Relaxed structures: In0.1875Ga0.8125As/AlAs0.3125P0.6875 on GaAs(001)

Each layer is strained to the substrate's lattice, and an alloy is one quasirandom cell.

A superlattice of the two layers (Al24As33Ga20In4P15), relaxed in r2SCAN:
96
Lattice="7.9917 0 0 0 7.9917 0 0 0 33.6159" pbc="T T T"
Ga 3.996 0.049 0.696
Ga 4.005 3.953 0.715
In 0.003 0.003 0.781
Ga 7.982 3.991 0.802
As 2.129 0.011 2.246
As 5.866 0.011 2.245
As 2.036 3.987 2.173
As 5.955 3.987 2.19
Ga 2.058 2.014 3.631
Ga 5.934 2.01 3.637
Ga 2.07 5.98 3.613
Ga 5.924 5.984 3.617
As 0.002 1.997 4.928
As 0.002 5.996 4.903
As 3.995 2.009 5.146
As 3.996 5.985 5.141
In 0 4.003 6.55
Ga 3.995 0 6.577
Ga 3.996 3.997 6.57
In 0.001 7.986 6.551
As 2.1 3.998 8.074
As 5.892 3.998 8.075
As 2.086 7.99 8.095
As 5.906 7.99 8.096
Ga 2.052 2.01 9.492
Ga 5.939 2.011 9.494
Ga 2.053 5.982 9.494
Ga 5.938 5.982 9.496
As 0.001 2.084 10.82
As 0.001 5.908 10.82
As 3.994 1.993 10.986
As 3.994 5.999 10.986
Ga 0.004 3.996 12.331
In 0 0 12.35
Ga 3.991 3.997 12.392
Ga 3.996 7.99 12.415
As 1.982 3.998 13.796
As 6.009 3.998 13.775
As 2.071 7.99 13.895
As 5.92 7.989 13.894
Ga 5.984 2.033 15.237
Ga 5.988 5.958 15.247
Ga 2.007 2.021 15.254
Ga 2.003 5.971 15.262
As 4.003 2.032 16.671
As 7.984 2.013 16.652
As 4.003 5.958 16.675
As 7.984 5.977 16.673
Al 4.036 0 18.032
Al 7.95 0.011 18.05
Al 3.998 3.994 18.119
Al 7.989 3.983 18.105
As 2.006 0.009 19.411
P 5.984 0.009 19.399
P 2 3.984 19.433
P 5.992 3.985 19.433
Al 5.992 6.004 20.719
Al 2.04 2.035 20.806
Al 5.953 1.987 20.757
Al 1.999 5.955 20.768
As 7.977 1.992 22.149
P 4.012 1.994 22.153
As 4.011 5.997 22.153
As 7.975 5.999 22.151
Al 3.999 0.04 23.538
Al 4.045 3.954 23.512
Al 7.941 3.993 23.545
Al 7.989 0.003 23.572
P 2.004 0.006 24.878
P 5.988 0.006 24.879
As 2.005 3.99 24.886
P 5.986 3.989 24.889
Al 5.995 1.995 26.206
Al 2.002 6.04 26.242
Al 5.989 5.995 26.198
Al 1.996 1.951 26.251
P 4.011 1.986 27.535
P 7.976 1.992 27.545
P 4.011 6.005 27.534
P 7.976 5.998 27.545
Al 4 3.995 28.832
Al 4.046 -0.001 28.858
Al 7.94 0.006 28.866
Al 7.988 3.989 28.869
As 2.001 0.007 30.218
P 5.988 0.007 30.234
P 2.021 3.987 30.164
P 5.971 3.988 30.171
Al 5.942 2.023 31.542
Al 2.011 5.929 31.535
Al 5.98 5.968 31.506
Al 2.053 2.061 31.571
P 4.004 2.012 32.94
As 7.986 2.102 32.888
As 7.984 5.889 32.894
As 4.003 5.985 32.947
